Relaxed surfaces of SiMn4Te2 (I4/mmm)

Miller indices refer to the conventional cell with roughly a = 4.2 Å, c = 18.3 Å. A slab's termination, or an adsorbate's site, needn't be the most stable one. Unless it was free, the lattice is the bulk crystal's, which may come from another functional.

A (001) slab (8 Mn, 2 Si and 4 Te atoms), relaxed in r2SCAN+rVV10:
14
Lattice="4.2044 0 0 0 4.2044 0 0 0 29.6765" pbc="T T F"
Te 2.102 2.102 7.132
Mn 2.102 0 8.836
Mn 0 2.102 8.836
Si 0 0 10.267
Mn 2.102 0 11.696
Mn 0 2.102 11.696
Te 2.102 2.102 13.4
Te 0 0 16.277
Mn 2.102 0 17.98
Mn 0 2.102 17.98
Si 2.102 2.102 19.409
Mn 2.102 0 20.84
Mn 0 2.102 20.84
Te 0 0 22.544
